Relaxed structures: Pm-3m KMgF3(100) on R-3m Al4C3(0001)

3 cells of KMgF3(100) on 5 of Al4C3(0001), with [011] along [10-10]; the film is strained by +3.3% and −0.6% in the plane and −0.5% along its normal. The learned potential PET-MAD placed the film on the substrate, for up to three pairs of terminations. DFT then relaxed up to 6 Å on each side of the interface, with the rest of the substrate held and the rest of the film rigid, and the same atoms of each slab alone.

The interface (60 Al, 45 C, 45 F, 15 K and 15 Mg atoms), relaxed in r2SCAN+rVV10:
180
Lattice="0 5.7685 0 -8.3261 -2.8842 0 0 0 56" pbc="T T F"
Al -4.997 -0.966 6.501
Al -6.662 1.918 6.501
Al -3.332 1.918 6.501
Al -0.002 1.918 6.501
Al -1.667 4.802 6.501
C -6.663 -0.005 6.738
C -3.332 -0.005 6.738
C -4.997 2.879 6.738
C -1.667 2.879 6.738
C -0.002 5.763 6.738
Al -6.659 -0.004 8.679
Al -3.329 -0.004 8.679
Al -8.324 2.881 8.679
Al -4.994 2.881 8.679
Al -1.663 2.881 8.679
C -4.996 -0.965 9.686
C -6.661 1.92 9.686
C -3.33 1.919 9.686
C 0 1.919 9.686
C -1.665 4.804 9.686
Al -6.66 -1.928 10.667
Al -8.325 0.957 10.667
Al -4.994 0.957 10.667
Al -1.664 0.957 10.667
Al -3.329 3.841 10.667
C -6.661 -1.923 12.577
C -4.996 0.961 12.577
C -1.665 0.961 12.577
C -3.33 3.846 12.577
C 0 3.846 12.577
Al -4.996 -0.961 12.914
Al -6.661 1.923 12.914
Al -3.33 1.923 12.914
Al 0 1.923 12.914
Al -1.665 4.807 12.914
Al -6.661 -1.923 14.733
Al -4.996 0.961 14.733
Al -1.665 0.961 14.733
Al -3.33 3.846 14.733
Al 0 3.846 14.733
C -4.996 -0.961 15.07
C -6.661 1.923 15.07
C -3.33 1.923 15.07
C 0 1.923 15.07
C -1.665 4.807 15.07
Al -4.996 -0.961 16.982
Al -6.661 1.923 16.982
Al -3.33 1.923 16.982
Al 0 1.923 16.982
Al -1.665 4.807 16.982
C -6.661 -1.923 17.973
C -4.996 0.961 17.973
C -1.665 0.961 17.973
C -3.33 3.846 17.973
C 0 3.846 17.973
Al -6.661 0 18.964
Al -3.33 0 18.964
Al 0 0 18.964
Al -4.996 2.884 18.964
Al -1.665 2.884 18.964
C -6.661 0 20.876
C -3.33 0 20.876
C 0 0 20.876
C -4.996 2.884 20.876
C -1.665 2.884 20.876
Al -6.661 -1.923 21.213
Al -4.996 0.961 21.213
Al -1.665 0.961 21.213
Al -3.33 3.846 21.213
Al 0 3.846 21.213
Al -6.661 0 23.032
Al -3.33 0 23.032
Al 0 0 23.032
Al -4.996 2.884 23.032
Al -1.665 2.884 23.032
C -6.661 -1.923 23.369
C -4.996 0.961 23.369
C -1.665 0.961 23.369
C -3.33 3.846 23.369
C 0 3.846 23.369
Al -6.677 -1.94 25.294
Al -8.304 0.936 25.29
Al -5.008 0.961 25.286
Al -1.658 0.97 25.276
Al -3.329 3.877 25.267
C -1.652 2.883 26.242
C -6.672 -0.009 26.332
C -3.331 0.001 26.255
C -8.306 2.882 26.291
C -5.016 2.888 26.256
Al -3.339 1.987 27.201
Al -1.621 4.801 27.231
Al -4.992 -0.992 27.262
Al -6.644 1.915 27.341
Al -0.064 1.89 27.339
C -3.339 1.978 29.087
C -1.655 4.85 29.133
C -4.947 -0.954 29.205
Al -3.291 0.094 29.216
C -6.628 1.882 29.314
C -0.071 1.91 29.31
Al -6.668 -0.071 29.416
Al -4.954 2.895 29.547
Al -1.751 2.973 29.497
Al -8.317 2.842 29.581
F -2.108 3.156 31.533
F -7.951 2.961 31.624
F -4.951 3.054 31.554
Mg -3.639 -1.127 31.761
Mg -6.41 1.627 31.756
Mg -0.778 1.679 31.781
F -2.284 0.309 31.918
F -7.694 0.169 31.997
F -5.021 0.246 32.041
K -3.604 1.687 33.727
F -0.829 1.671 33.743
F -6.4 1.878 33.722
F -3.592 4.39 33.709
K -0.846 4.561 33.722
K -6.373 -1.205 33.788
F -4.992 0.241 35.649
F -7.78 -2.638 35.737
Mg -3.602 -1.218 35.697
F -7.76 0.248 35.684
F -2.229 0.23 35.683
Mg -6.384 1.7 35.696
Mg -0.833 1.68 35.707
F -4.992 3.127 35.746
F -2.21 3.118 35.725
K -6.382 -1.202 37.673
F -3.606 -1.202 37.673
F -6.382 1.682 37.673
K -3.606 1.682 37.673
F -0.831 1.682 37.673
K -0.831 4.566 37.673
F -7.769 -2.644 39.638
Mg -3.606 -1.202 39.638
F -7.769 0.24 39.638
F -4.994 0.24 39.638
F -2.219 0.24 39.638
Mg -6.382 1.682 39.638
Mg -0.831 1.682 39.638
F -4.994 3.124 39.638
F -2.219 3.124 39.638
K -6.382 -1.202 41.603
F -3.606 -1.202 41.603
F -6.382 1.682 41.603
K -3.606 1.682 41.603
F -0.831 1.682 41.603
K -0.831 4.566 41.603
F -7.769 -2.644 43.568
Mg -3.606 -1.202 43.568
F -7.769 0.24 43.568
F -4.994 0.24 43.568
F -2.219 0.24 43.568
Mg -6.382 1.682 43.568
Mg -0.831 1.682 43.568
F -4.994 3.124 43.568
F -2.219 3.124 43.568
K -6.384 -1.204 45.526
F -3.608 -1.2 45.541
F -6.383 1.684 45.541
K -3.608 1.68 45.526
F -0.832 1.684 45.541
K -0.833 4.564 45.526
F -7.769 -2.643 47.503
Mg -3.608 -1.202 47.521
F -7.769 0.24 47.501
F -4.993 0.241 47.503
F -2.219 0.24 47.501
Mg -6.383 1.682 47.521
Mg -0.832 1.682 47.521
F -4.994 3.124 47.501
F -2.218 3.125 47.503
K -6.381 -1.2 49.395
K -3.605 1.685 49.395
K -0.83 4.569 49.395
F -3.609 -1.199 49.485
F -6.384 1.686 49.485
F -0.833 1.685 49.485

The strained slab of Pm-3m KMgF3(100) alone (45 F, 15 K and 15 Mg atoms), relaxed in r2SCAN+rVV10:
75
Lattice="0 5.7685 0 -8.3261 -2.8842 0 0 0 32" pbc="T T F"
F -7.767 -2.65 7.106
F -7.766 0.236 7.109
F -4.991 0.236 7.11
F -2.217 0.236 7.111
F -4.992 3.121 7.109
F -2.217 3.119 7.108
Mg -3.603 -1.206 7.219
Mg -6.378 1.678 7.217
Mg -0.828 1.678 7.217
K -6.378 -1.206 9.086
F -3.604 -1.208 9.147
F -6.379 1.677 9.146
K -3.607 1.676 9.083
F -0.827 1.677 9.146
K -0.827 4.562 9.086
F -7.766 -2.652 11.107
Mg -3.601 -1.21 11.116
F -7.765 0.233 11.107
F -4.99 0.232 11.105
F -2.214 0.231 11.107
Mg -6.377 1.675 11.116
Mg -0.827 1.675 11.116
F -4.99 3.117 11.108
F -2.216 3.114 11.107
K -6.378 -1.209 13.082
F -3.602 -1.209 13.082
F -6.378 1.675 13.082
K -3.602 1.675 13.082
F -0.827 1.675 13.082
K -0.827 4.559 13.082
F -7.765 -2.651 15.047
Mg -3.602 -1.209 15.047
F -7.765 0.233 15.047
F -4.99 0.233 15.047
F -2.215 0.233 15.047
Mg -6.378 1.675 15.047
Mg -0.827 1.675 15.047
F -4.99 3.117 15.047
F -2.215 3.117 15.047
K -6.378 -1.209 17.012
F -3.602 -1.209 17.012
F -6.378 1.675 17.012
K -3.602 1.675 17.012
F -0.827 1.675 17.012
K -0.827 4.559 17.012
F -7.765 -2.651 18.977
Mg -3.602 -1.209 18.977
F -7.765 0.233 18.977
F -4.99 0.233 18.977
F -2.215 0.233 18.977
Mg -6.378 1.675 18.977
Mg -0.827 1.675 18.977
F -4.99 3.117 18.977
F -2.215 3.117 18.977
K -6.38 -1.211 20.934
F -3.604 -1.207 20.949
F -6.379 1.677 20.949
K -3.605 1.673 20.934
F -0.828 1.677 20.949
K -0.829 4.557 20.934
F -7.765 -2.65 22.912
Mg -3.604 -1.209 22.929
F -7.766 0.233 22.909
F -4.989 0.234 22.912
F -2.215 0.233 22.909
Mg -6.379 1.675 22.929
Mg -0.829 1.675 22.929
F -4.99 3.117 22.909
F -2.214 3.118 22.912
K -6.377 -1.207 24.803
K -3.601 1.677 24.803
K -0.826 4.562 24.803
F -3.605 -1.206 24.893
F -6.38 1.678 24.893
F -0.83 1.678 24.893

The interface (60 Al, 45 C, 45 F, 15 K and 15 Mg atoms), relaxed in r2SCAN+rVV10:
180
Lattice="0 5.7685 0 -8.3261 -2.8842 0 0 0 57.6" pbc="T T F"
Al -4.997 -0.966 7.201
Al -6.662 1.918 7.201
Al -3.332 1.918 7.201
Al -0.002 1.918 7.201
Al -1.667 4.802 7.201
C -6.663 -0.005 7.438
C -3.332 -0.005 7.438
C -4.997 2.879 7.438
C -1.667 2.879 7.438
C -0.002 5.763 7.438
Al -6.659 -0.004 9.38
Al -3.329 -0.004 9.38
Al -8.324 2.881 9.38
Al -4.994 2.881 9.38
Al -1.663 2.881 9.38
C -4.996 -0.965 10.387
C -6.661 1.92 10.387
C -3.33 1.919 10.387
C 0 1.919 10.387
C -1.665 4.804 10.387
Al -6.66 -1.928 11.368
Al -8.325 0.957 11.368
Al -4.994 0.957 11.368
Al -1.664 0.957 11.368
Al -3.329 3.841 11.368
C -6.661 -1.923 13.277
C -4.996 0.961 13.277
C -1.665 0.961 13.277
C -3.33 3.846 13.277
C 0 3.846 13.277
Al -4.996 -0.961 13.615
Al -6.661 1.923 13.615
Al -3.33 1.923 13.615
Al 0 1.923 13.615
Al -1.665 4.807 13.615
Al -6.661 -1.923 15.433
Al -4.996 0.961 15.433
Al -1.665 0.961 15.433
Al -3.33 3.846 15.433
Al 0 3.846 15.433
C -4.996 -0.961 15.77
C -6.661 1.923 15.77
C -3.33 1.923 15.77
C 0 1.923 15.77
C -1.665 4.807 15.77
Al -4.996 -0.961 17.682
Al -6.661 1.923 17.682
Al -3.33 1.923 17.682
Al 0 1.923 17.682
Al -1.665 4.807 17.682
C -6.661 -1.923 18.674
C -4.996 0.961 18.674
C -1.665 0.961 18.674
C -3.33 3.846 18.674
C 0 3.846 18.674
Al -6.661 0 19.665
Al -3.33 0 19.665
Al 0 0 19.665
Al -4.996 2.884 19.665
Al -1.665 2.884 19.665
C -6.661 0 21.577
C -3.33 0 21.577
C 0 0 21.577
C -4.996 2.884 21.577
C -1.665 2.884 21.577
Al -6.661 -1.923 21.914
Al -4.996 0.961 21.914
Al -1.665 0.961 21.914
Al -3.33 3.846 21.914
Al 0 3.846 21.914
Al -6.661 0 23.733
Al -3.33 0 23.733
Al 0 0 23.733
Al -4.996 2.884 23.733
Al -1.665 2.884 23.733
C -6.661 -1.923 24.07
C -4.996 0.961 24.07
C -1.665 0.961 24.07
C -3.33 3.846 24.07
C 0 3.846 24.07
Al -6.626 -1.907 25.984
Al -4.982 0.923 25.983
Al -1.7 0.976 25.984
Al -3.344 3.806 25.983
Al -0.001 3.891 25.98
C -6.638 0.004 26.967
C -3.348 -0.001 26.982
C -0.001 0.004 26.964
C -4.979 2.883 26.982
C -1.689 2.888 26.967
Al -6.587 1.931 27.943
Al -0.002 1.942 27.869
Al -1.741 4.815 27.945
Al -4.927 -0.99 28.062
Al -3.399 1.895 28.064
C -0.001 1.897 29.778
Al 0 5.751 29.834
C -6.656 1.923 29.87
C -1.672 4.809 29.873
C -4.982 -0.928 30.02
Al -6.696 -0.001 29.985
C -3.346 1.956 30.023
Al -1.631 2.883 29.991
Al -3.274 0.027 30.415
Al -5.056 2.912 30.413
F -2.961 0.055 32.517
F -5.382 2.94 32.517
K -5.625 0.149 32.813
K -0.018 0.098 32.761
K -2.726 3.028 32.817
F -0.017 3.058 32.758
F -6.937 -1.352 34.631
F -4.182 -1.327 34.639
Mg -2.812 0.112 34.601
F -1.415 1.531 34.634
F -4.17 1.557 34.639
Mg -5.54 2.997 34.599
Mg -0.013 3.002 34.645
F -6.935 1.583 34.672
F -1.417 4.467 34.675
K -5.56 0.112 36.619
F -2.807 0.12 36.597
K -0.012 0.118 36.607
F -5.546 3.005 36.596
K -2.792 2.996 36.62
F -0.012 2.986 36.605
F -6.952 -1.328 38.573
F -4.176 -1.328 38.573
Mg -2.789 0.114 38.573
F -6.952 1.556 38.573
F -4.176 1.557 38.573
F -1.401 1.556 38.573
Mg -5.564 2.999 38.573
Mg -0.013 2.999 38.573
F -1.401 4.441 38.573
K -5.564 0.114 40.538
F -2.789 0.114 40.538
K -0.013 0.114 40.538
F -5.564 2.999 40.538
K -2.789 2.999 40.538
F -0.013 2.999 40.538
F -6.952 -1.328 42.503
F -4.176 -1.328 42.503
Mg -2.789 0.114 42.503
F -6.952 1.556 42.503
F -4.176 1.557 42.503
F -1.401 1.556 42.503
Mg -5.564 2.999 42.503
Mg -0.013 2.999 42.503
F -1.401 4.441 42.503
K -5.564 0.114 44.468
F -2.789 0.114 44.468
K -0.013 0.114 44.468
F -5.564 2.999 44.468
K -2.789 2.999 44.468
F -0.013 2.999 44.468
F -6.953 -1.33 46.442
F -4.179 -1.327 46.442
Mg -2.787 0.115 46.434
F -6.954 1.557 46.442
F -4.178 1.554 46.442
F -1.403 1.557 46.442
Mg -5.562 2.999 46.434
Mg -0.011 2.999 46.434
F -1.403 4.438 46.442
F -2.788 0.114 48.402
F -5.564 2.998 48.402
F -0.013 2.998 48.402
K -5.565 0.115 48.46
K -0.015 0.115 48.46
K -2.79 2.999 48.46
Mg -2.79 0.117 50.331
Mg -5.565 3.001 50.331
Mg -0.015 3.001 50.331
F -6.956 -1.328 50.438
F -4.179 -1.327 50.434
F -6.954 1.558 50.434
F -4.181 1.557 50.438
F -1.404 1.558 50.434
F -1.406 4.441 50.438

The strained slab of Pm-3m KMgF3(100) alone (45 F, 15 K and 15 Mg atoms), relaxed in r2SCAN+rVV10:
75
Lattice="0 5.7685 0 -8.3261 -2.8842 0 0 0 32" pbc="T T F"
F -2.792 0.114 7.11
F -5.567 2.998 7.11
F -0.017 2.998 7.11
K -5.566 0.115 7.199
K -0.015 0.115 7.199
K -2.791 2.999 7.199
F -6.954 -1.328 9.094
F -4.179 -1.328 9.094
Mg -2.791 0.114 9.068
F -6.954 1.556 9.094
F -4.179 1.556 9.094
F -1.404 1.556 9.094
Mg -5.566 2.998 9.068
Mg -0.016 2.998 9.068
F -1.404 4.44 9.094
K -5.566 0.114 11.067
F -2.791 0.114 11.053
K -0.015 0.114 11.067
F -5.566 2.998 11.053
K -2.791 2.999 11.067
F -0.016 2.998 11.053
F -6.954 -1.329 13.026
F -4.178 -1.329 13.026
Mg -2.791 0.114 13.026
F -6.954 1.556 13.026
F -4.178 1.556 13.026
F -1.403 1.556 13.026
Mg -5.566 2.998 13.026
Mg -0.015 2.998 13.026
F -1.403 4.44 13.026
K -5.566 0.113 14.991
F -2.791 0.114 14.991
K -0.015 0.114 14.991
F -5.566 2.998 14.991
K -2.791 2.998 14.991
F -0.015 2.998 14.991
F -6.954 -1.329 16.956
F -4.178 -1.329 16.956
Mg -2.791 0.114 16.956
F -6.954 1.556 16.956
F -4.178 1.556 16.956
F -1.403 1.556 16.956
Mg -5.566 2.998 16.956
Mg -0.015 2.998 16.956
F -1.403 4.44 16.956
K -5.566 0.113 18.921
F -2.791 0.114 18.921
K -0.015 0.114 18.921
F -5.566 2.998 18.921
K -2.791 2.998 18.921
F -0.015 2.998 18.921
F -6.955 -1.331 20.896
F -4.181 -1.328 20.895
Mg -2.789 0.114 20.887
F -6.956 1.556 20.895
F -4.18 1.553 20.896
F -1.405 1.556 20.895
Mg -5.564 2.999 20.887
Mg -0.013 2.999 20.887
F -1.405 4.437 20.896
K -5.567 0.114 22.914
F -2.79 0.113 22.855
K -0.017 0.114 22.914
F -5.566 2.998 22.855
K -2.792 2.999 22.914
F -0.015 2.998 22.855
Mg -2.792 0.116 24.784
Mg -5.567 3 24.784
Mg -0.017 3 24.784
F -6.958 -1.328 24.892
F -4.181 -1.328 24.887
F -6.956 1.557 24.887
F -4.183 1.556 24.892
F -1.406 1.557 24.887
F -1.408 4.44 24.892
